Relaxed point defects in W2C (Pbcn)

Each is one defect in a periodic cell, named by the atoms that it adds and removes. Nearby atoms may have rearranged, and its site needn't be the most stable one. Unless it was free, the lattice is the bulk crystal's, which may come from another functional.

One interstitial H atom (C16HW32), relaxed in r2SCAN with the lattice free:
49
Lattice="4.7363 6.0685 5.2056 4.7363 -6.0685 5.2056 4.735 -6.0685 -5.2043" pbc="T T T"
W 5.919 -6.875 -2.203
W 5.948 -3.833 -2.217
C 7.112 -5.376 -1.329
C 4.741 -2.349 -1.339
W 8.262 -9.901 -0.452
W 8.314 -6.867 -0.452
W 3.531 -3.836 -0.462
W 8.262 -3.83 -0.451
W 3.59 -0.795 -0.466
W 8.291 -0.807 -0.466
W 5.892 -5.368 0.385
W 5.946 -2.338 0.386
C 9.473 -9.884 1.268
C 7.105 -6.849 1.271
C 4.737 -3.817 1.268
C 9.473 -3.811 1.268
H 9.473 -0.934 1.268
C 2.412 -0.775 1.268
C 7.063 -0.775 1.267
W 8.314 -5.365 2.144
W 3.529 -2.338 2.15
W 8.254 -2.326 2.147
W 8.294 0.713 2.142
W 8.258 -8.404 2.152
W 3.59 0.712 2.156
W 5.891 -6.858 2.988
W 10.632 -6.867 2.988
W 5.944 -3.836 2.997
W 10.684 -3.83 2.988
W 5.885 -0.795 3.001
W 5.95 2.243 2.992
C 7.112 -5.381 3.867
C 11.834 -5.376 3.865
C 4.734 -2.349 3.875
C 9.473 -2.342 3.868
C 7.1 0.688 3.874
C 4.738 3.726 3.872
W 8.261 -3.825 4.749
W 8.32 -0.789 4.753
W 5.917 -5.356 5.598
W 10.621 -5.356 5.585
W 5.953 -2.336 5.589
W 10.682 -2.327 5.595
W 5.897 0.704 5.597
W 5.957 3.742 5.593
C 9.474 -3.807 6.473
C 7.106 -0.781 6.469
W 8.265 -2.327 7.352
W 8.319 0.701 7.356

One interstitial N atom (C24NW48), relaxed in r2SCAN with the lattice free:
73
Lattice="4.7809 -6.0458 5.1939 4.7722 -6.0466 -5.187 14.3299 0.0003 0.0117" pbc="T T T"
C 7.16 -6.794 -3.891
C 16.742 -6.813 -3.881
C 11.933 -6.71 -3.888
W 17.897 -8.356 -2.983
W 8.346 -8.324 -3.012
W 13.111 -8.282 -3.016
W 8.35 -5.32 -2.995
W 13.282 -5.322 -2.966
W 17.958 -5.325 -3.011
W 5.947 -6.794 -2.175
W 10.742 -6.797 -2.172
W 5.996 -3.765 -2.18
W 10.697 -3.765 -2.165
W 15.528 -6.819 -2.14
W 15.633 -3.773 -2.126
C 19.146 -8.352 -1.291
C 9.558 -8.33 -1.297
C 14.313 -8.32 -1.294
C 7.152 -5.31 -1.286
C 11.938 -5.274 -1.316
C 16.757 -5.336 -1.27
C 4.786 -2.288 -1.292
C 9.53 -2.282 -1.291
C 14.365 -2.293 -1.289
W 8.354 -9.833 -0.42
W 13.047 -9.793 -0.445
W 17.968 -9.817 -0.415
W 8.402 -6.781 -0.425
W 13.133 -6.781 -0.434
W 17.983 -6.796 -0.398
W 3.578 -3.784 -0.415
W 8.312 -3.758 -0.396
W 13.127 -3.771 -0.418
W 3.605 -0.756 -0.424
W 8.356 -0.756 -0.414
W 13.186 -0.762 -0.427
W 10.729 -11.354 0.426
W 15.381 -11.36 0.375
W 20.333 -11.385 0.424
W 15.512 -8.357 0.409
W 10.767 -8.304 0.424
W 20.405 -8.324 0.413
W 15.507 -5.352 0.429
W 5.955 -5.299 0.43
W 10.716 -5.274 0.41
W 10.787 -2.295 0.393
W 15.565 -2.292 0.433
W 5.988 -2.238 0.427
C 9.56 -9.807 1.303
C 14.193 -9.803 1.293
N 16.726 -9.847 1.307
C 19.267 -9.818 1.319
C 7.193 -6.776 1.298
C 11.929 -6.753 1.299
C 16.734 -6.834 1.31
C 4.782 -3.764 1.3
C 14.356 -3.775 1.304
C 9.553 -3.737 1.3
W 17.951 -8.369 2.202
W 8.353 -8.321 2.188
W 13.064 -8.289 2.186
W 17.974 -5.354 2.185
W 8.391 -5.287 2.171
W 13.169 -5.283 2.191
W 5.975 -6.787 3.013
W 10.729 -6.781 3.034
W 15.488 -6.784 3.02
W 5.995 -3.766 3.008
W 10.772 -3.766 3.022
W 15.596 -3.785 3.007
C 7.17 -5.312 3.886
C 11.952 -5.28 3.918
C 16.749 -5.333 3.886

One interstitial B atom (BC24W48), relaxed in r2SCAN with the lattice free:
73
Lattice="4.7474 -6.0751 5.2093 4.7477 -6.0751 -5.2095 14.2442 0.0012 -0.0003" pbc="T T T"
C 7.116 -6.803 -3.917
C 11.857 -6.808 -3.935
C 16.618 -6.801 -3.93
W 13.006 -5.264 -3.084
W 17.853 -5.313 -3.065
W 8.282 -8.356 -3.044
W 13.006 -8.369 -3.034
W 17.798 -8.346 -3.048
W 8.324 -5.315 -3.044
W 15.478 -6.87 -2.155
W 5.905 -6.81 -2.201
W 10.629 -6.839 -2.216
W 5.959 -3.77 -2.196
W 10.683 -3.756 -2.196
W 15.496 -3.769 -2.211
C 9.487 -8.373 -1.315
C 14.236 -8.373 -1.31
C 18.997 -8.376 -1.317
C 7.12 -5.329 -1.317
C 11.743 -5.329 -1.32
B 14.242 -5.306 -1.316
C 16.739 -5.331 -1.308
C 4.746 -2.285 -1.318
C 9.483 -2.279 -1.315
C 14.253 -2.3 -1.312
W 13.007 -6.86 -0.462
W 8.284 -9.852 -0.442
W 17.783 -9.869 -0.438
W 13.013 -9.848 -0.418
W 8.334 -6.809 -0.429
W 17.85 -6.845 -0.417
W 3.55 -3.758 -0.42
W 8.273 -3.773 -0.444
W 12.994 -3.767 -0.419
W 3.577 -0.741 -0.431
W 8.334 -0.732 -0.421
W 13.08 -0.75 -0.437
W 10.656 -11.388 0.408
W 15.386 -11.384 0.398
W 20.152 -11.397 0.388
W 10.693 -8.356 0.413
W 15.468 -8.37 0.41
W 20.2 -8.348 0.41
W 5.912 -5.318 0.409
W 10.626 -5.305 0.438
W 5.958 -2.283 0.398
W 10.682 -2.252 0.432
W 15.45 -2.267 0.415
W 15.479 -5.268 0.455
C 9.494 -9.841 1.286
C 14.234 -9.836 1.288
C 19.002 -9.842 1.289
C 7.121 -6.799 1.286
C 11.854 -6.801 1.304
C 16.627 -6.811 1.306
C 4.755 -3.763 1.293
C 9.476 -3.758 1.295
C 14.238 -3.774 1.29
W 8.29 -8.343 2.16
W 13.023 -8.344 2.158
W 17.801 -8.336 2.174
W 8.322 -5.306 2.168
W 13.075 -5.32 2.182
W 17.85 -5.317 2.189
W 5.92 -6.825 3.016
W 10.648 -6.808 3.02
W 15.396 -6.807 2.997
W 5.959 -3.786 3.015
W 10.707 -3.769 3.002
W 15.449 -3.79 3.028
C 7.12 -5.329 3.897
C 11.86 -5.327 3.896
C 16.621 -5.335 3.891

One interstitial He atom (C24HeW48), relaxed in r2SCAN with the lattice free:
73
Lattice="4.7426 -6.0825 5.2063 4.7481 -6.0829 -5.2118 14.2233 -0.01 -0.0075" pbc="T T T"
C 7.134 -6.821 -3.907
C 11.863 -6.815 -3.912
C 16.583 -6.833 -3.92
W 8.296 -8.373 -3.048
W 13.005 -8.374 -3.033
W 17.767 -8.353 -3.048
W 8.342 -5.335 -3.017
W 13.09 -5.341 -3.037
W 17.826 -5.308 -3.025
W 5.924 -6.824 -2.18
W 10.655 -6.831 -2.191
W 15.387 -6.846 -2.185
W 10.644 -3.873 -2.175
W 5.969 -3.782 -2.174
W 15.448 -3.787 -2.17
C 9.499 -8.389 -1.318
C 14.225 -8.385 -1.313
C 18.983 -8.391 -1.317
C 7.13 -5.333 -1.302
C 11.878 -5.35 -1.308
C 16.603 -5.345 -1.318
C 4.753 -2.296 -1.304
C 14.162 -2.261 -1.322
C 9.583 -2.239 -1.334
W 17.818 -6.836 -0.452
W 8.29 -3.761 -0.455
W 13.028 -3.79 -0.455
W 8.272 -9.853 -0.424
W 13.032 -9.872 -0.436
W 17.758 -9.867 -0.437
W 8.339 -6.831 -0.433
W 13.065 -6.839 -0.431
W 3.548 -3.79 -0.429
W 8.309 -0.768 -0.434
W 3.59 -0.744 -0.425
W 13.282 -0.583 -0.231
W 10.684 -11.377 0.438
W 15.398 -11.4 0.421
W 20.155 -11.444 0.374
W 10.7 -8.358 0.419
W 15.447 -8.356 0.423
W 20.205 -8.376 0.396
W 10.619 -5.353 0.4
W 5.919 -5.32 0.416
W 15.376 -5.297 0.382
W 5.957 -2.283 0.417
W 15.452 -2.295 0.402
W 10.673 -2.33 0.475
C 14.23 -9.853 1.286
C 19.037 -9.912 1.255
C 9.499 -9.843 1.301
C 7.132 -6.817 1.288
C 11.854 -6.82 1.292
C 16.604 -6.836 1.3
C 4.752 -3.787 1.3
C 9.466 -3.792 1.298
C 14.216 -3.755 1.277
W 17.843 -8.429 2.022
W 13.032 -5.287 2.145
W 8.279 -8.373 2.187
W 13.012 -8.381 2.181
W 17.808 -5.362 2.168
W 8.318 -5.322 2.175
W 15.145 -6.571 2.852
W 5.92 -6.841 3.018
W 10.653 -6.828 3.018
W 5.969 -3.787 3.014
W 10.685 -3.785 3.026
W 15.453 -3.785 2.999
He 16.72 -7.729 3.463
C 16.635 -5.416 3.886
C 7.114 -5.339 3.9
C 11.854 -5.339 3.901

One interstitial O atom (C24OW48), relaxed in r2SCAN with the lattice free:
73
Lattice="4.7443 -6.0913 5.206 4.7537 -6.0745 -5.1952 14.2661 0.015 -0.0125" pbc="T T T"
C 7.111 -6.822 -3.927
C 11.891 -6.778 -3.902
C 16.634 -6.812 -3.921
W 17.856 -5.311 -3.063
W 8.29 -8.351 -3.029
W 17.792 -8.355 -3.035
W 13.05 -8.344 -3.022
W 8.29 -5.32 -3.043
W 13.135 -5.305 -3.009
W 10.695 -6.864 -2.181
W 5.921 -6.834 -2.187
W 15.424 -6.814 -2.182
W 5.965 -3.771 -2.189
W 15.524 -3.762 -2.195
W 10.445 -4.076 -2.01
C 9.492 -8.377 -1.3
C 14.251 -8.368 -1.309
C 19.023 -8.374 -1.332
C 11.927 -5.359 -1.279
C 7.106 -5.341 -1.308
C 16.661 -5.316 -1.337
C 4.756 -2.277 -1.31
C 9.456 -2.282 -1.291
C 14.303 -2.276 -1.316
W 17.887 -6.789 -0.486
W 13.032 -3.751 -0.458
W 8.288 -9.878 -0.439
W 13.017 -9.871 -0.436
W 17.824 -9.872 -0.443
W 8.339 -6.812 -0.431
W 13.092 -6.843 -0.413
W 3.546 -3.774 -0.433
W 8.256 -3.801 -0.394
W 3.587 -0.726 -0.433
W 8.338 -0.729 -0.421
W 13.112 -0.728 -0.442
W 10.647 -11.413 0.418
W 15.408 -11.363 0.442
W 20.183 -11.413 0.396
W 10.699 -8.36 0.424
W 15.501 -8.307 0.393
W 20.276 -8.34 0.358
W 5.904 -5.321 0.409
W 15.423 -5.284 0.352
W 5.944 -2.251 0.429
W 10.704 -2.28 0.393
W 15.486 -2.282 0.395
W 10.681 -5.313 0.474
C 16.685 -6.711 1.219
C 9.491 -9.856 1.297
C 19.071 -9.86 1.271
C 14.223 -9.837 1.284
C 7.134 -6.805 1.284
C 11.884 -6.815 1.314
C 4.759 -3.758 1.288
C 9.502 -3.763 1.307
C 14.241 -3.762 1.26
W 18.007 -8.323 2.108
W 17.862 -5.282 2.15
W 8.287 -8.363 2.177
W 13.008 -8.377 2.178
W 8.34 -5.323 2.168
W 13.107 -5.318 2.177
O 16.078 -8.611 2.339
W 5.924 -6.811 3.001
W 10.656 -6.811 3.026
W 15.399 -6.801 2.999
W 5.963 -3.782 3.011
W 10.718 -3.778 3.035
W 15.48 -3.779 2.978
C 7.122 -5.329 3.896
C 11.883 -5.329 3.902
C 16.63 -5.344 3.872

One interstitial F atom (C24FW48), relaxed in r2SCAN with the lattice free:
73
Lattice="4.7528 -6.0978 5.2037 4.7445 -6.1129 -5.2134 14.2467 0.0006 0.0116" pbc="T T T"
C 11.881 -6.85 -3.897
C 16.656 -6.863 -3.864
C 7.142 -6.829 -3.91
W 8.306 -8.375 -3.029
W 13.038 -8.39 -3.025
W 17.807 -8.405 -3.007
W 8.312 -5.295 -3.043
W 13.096 -5.344 -3.034
W 17.843 -5.332 -3.01
W 5.941 -6.887 -2.167
W 10.656 -6.849 -2.189
W 15.403 -6.837 -2.165
W 5.946 -3.807 -2.182
W 10.692 -3.776 -2.192
W 15.461 -3.791 -2.174
C 9.49 -8.4 -1.304
C 14.312 -8.415 -1.306
C 18.943 -8.408 -1.269
C 7.111 -5.353 -1.3
C 11.843 -5.318 -1.335
C 16.618 -5.331 -1.302
C 4.741 -2.303 -1.307
C 9.495 -2.291 -1.3
C 14.266 -2.296 -1.271
W 18.117 -10.308 -0.645
W 13.007 -6.865 -0.479
W 8.291 -9.881 -0.406
W 13.097 -9.909 -0.445
W 8.33 -6.837 -0.427
W 17.941 -6.694 -0.389
W 3.556 -3.79 -0.431
W 8.287 -3.814 -0.421
W 13.042 -3.826 -0.405
W 8.288 -0.784 -0.441
W 3.616 -0.721 -0.412
W 13.101 -0.746 -0.394
F 16.625 -9.141 0.002
W 15.311 -11.585 0.394
W 10.675 -11.442 0.42
W 10.715 -8.398 0.399
W 20.155 -8.37 0.449
W 5.892 -5.348 0.414
W 10.654 -5.322 0.409
W 5.952 -2.278 0.434
W 15.468 -2.255 0.436
W 10.713 -2.242 0.42
W 20.245 -11.414 0.484
W 15.467 -5.284 0.455
W 15.136 -7.971 0.649
C 9.515 -9.88 1.297
C 14.309 -9.871 1.273
C 18.94 -9.864 1.31
C 7.125 -6.834 1.299
C 11.839 -6.84 1.269
C 16.738 -6.802 1.346
C 4.767 -3.766 1.31
C 9.489 -3.772 1.285
C 14.26 -3.778 1.315
W 13.065 -5.364 2.115
W 8.279 -8.399 2.169
W 12.998 -8.387 2.2
W 8.327 -5.34 2.174
W 17.867 -5.287 2.231
W 17.778 -8.372 2.306
W 10.73 -3.794 2.913
W 10.641 -6.88 2.986
W 5.934 -6.827 3.033
W 5.982 -3.767 3.037
W 15.51 -3.778 3.018
W 15.442 -6.802 3.103
C 11.77 -5.364 3.872
C 7.135 -5.333 3.907
C 16.669 -5.326 3.949
